Relaxed crystal structures

BaUO4 (Pbcm), relaxed in r2SCAN+U:
{"group": "Pbcm", "cell": {"a": 5.785, "b": 8.157, "c": 8.26}, "sites": [["U", "4a", 0, 0, 0], ["Ba", "4d", 0.4791, 0.303, 0.25], ["O", "8e", 0.2941, 0.9244, 0.9301], ["O", "4c", 0.1508, 0.25, 0], ["O", "4d", 0.1215, 0.9728, 0.25]]}

Sr3UO6 (P21/c), relaxed in r2SCAN+U:
{"group": "P2_1/n", "cell": {"a": 6.007, "b": 6.241, "c": 8.627, "beta": 90.41}, "sites": [["U", "2a", 0, 0, 0], ["Sr", "2d", 0, 0, 0.5], ["Sr", "4e", 0.5152, 0.9493, 0.2437], ["O", "4e", 0.1186, 0.0615, 0.2251], ["O", "4e", 0.7182, 0.1767, 0.0508], ["O", "4e", 0.1739, 0.2736, 0.9238]]}

Ba2UO5 (Pnma), relaxed in r2SCAN+U:
{"group": "Pnma", "cell": {"a": 7.896, "b": 6.039, "c": 11.803}, "sites": [["U", "4c", 0.177, 0.25, 0.0627], ["Ba", "4c", 0.1523, 0.25, 0.4245], ["Ba", "4c", 0.5026, 0.25, 0.7326], ["O", "4a", 0, 0, 0], ["O", "8d", 0.3438, 0.0035, 0.1102], ["O", "4c", 0.28, 0.25, 0.9022], ["O", "4c", 0.0555, 0.25, 0.2089]]}

Ra2U2O7 (Imma), relaxed in r2SCAN+U:
{"group": "Imma", "cell": {"a": 8.274, "b": 11.454, "c": 8.363}, "sites": [["Ra", "4a", 0, 0, 0], ["Ra", "4d", 0.25, 0.25, 0.75], ["U", "4c", 0.25, 0.25, 0.25], ["U", "4b", 0, 0, 0.5], ["O", "4e", 0, 0.25, 0.1601], ["O", "8h", 0, 0.4082, 0.7101], ["O", "16j", 0.2012, 0.3805, 0.4286]]}

Ba2U3O11 (Cm), relaxed in r2SCAN+U:
{"group": "Cm", "cell": {"a": 6.853, "b": 12.207, "c": 6.943, "beta": 110.29}, "sites": [["U", "2a", 0.647, 0, 0], ["U", "4b", 0.1874, 0.1733, 0.0152], ["Ba", "4b", 0.1913, 0.3412, 0.5159], ["O", "4b", 0.0266, 0.3306, 0.056], ["O", "2a", 0.2781, 0, 0.0052], ["O", "4b", 0.8635, 0.1281, 0.9609], ["O", "2a", 0.7708, 0, 0.2885], ["O", "2a", 0.5356, 0, 0.7126], ["O", "4b", 0.2795, 0.1727, 0.3055], ["O", "4b", 0.0992, 0.1835, 0.7252]]}

Ra2U3O11 (Cm), relaxed in r2SCAN+U:
{"group": "Cm", "cell": {"a": 6.842, "b": 12.277, "c": 7.138, "beta": 109.61}, "sites": [["U", "2a", 0.647, 0, 0], ["U", "4b", 0.188, 0.1724, 0.0154], ["Ra", "4b", 0.1925, 0.3419, 0.5162], ["O", "4b", 0.0263, 0.3299, 0.053], ["O", "2a", 0.2817, 0, 0.0079], ["O", "4b", 0.8664, 0.1262, 0.9617], ["O", "2a", 0.771, 0, 0.2786], ["O", "2a", 0.5344, 0, 0.7218], ["O", "4b", 0.2742, 0.1713, 0.2972], ["O", "4b", 0.1065, 0.1823, 0.7342]]}

RaUO4 (Pbcm), relaxed in r2SCAN+U:
{"group": "Pbcm", "cell": {"a": 5.933, "b": 8.238, "c": 8.321}, "sites": [["U", "4a", 0, 0, 0], ["Ra", "4d", 0.4805, 0.3025, 0.25], ["O", "8e", 0.2913, 0.9278, 0.9355], ["O", "4c", 0.1392, 0.25, 0], ["O", "4d", 0.1121, 0.9758, 0.25]]}

Ra2U2O7 (Cmcm), relaxed in r2SCAN+U:
{"group": "Cmcm", "cell": {"a": 4.396, "b": 29.717, "c": 6.218}, "sites": [["Ra", "4c", 0, 0.288, 0.25], ["Ra", "4c", 0, 0.5553, 0.25], ["U", "4c", 0, 0.1579, 0.25], ["U", "4c", 0, 0.9466, 0.25], ["O", "4a", 0, 0, 0], ["O", "4c", 0, 0.4528, 0.25], ["O", "4c", 0, 0.6511, 0.25], ["O", "8f", 0, 0.0981, 0.0087], ["O", "8f", 0, 0.2061, 0.0213]]}

Ra2U2O7 (Fd-3m), relaxed in r2SCAN+U:
{"group": "Fd-3m", "origin": 2, "cell": {"a": 11.652}, "sites": [["Ra", "16d", 0.5, 0.5, 0.5], ["U", "16c", 0, 0, 0], ["O", "48f", 0.3122, 0.125, 0.125], ["O", "8b", 0.375, 0.375, 0.375]]}
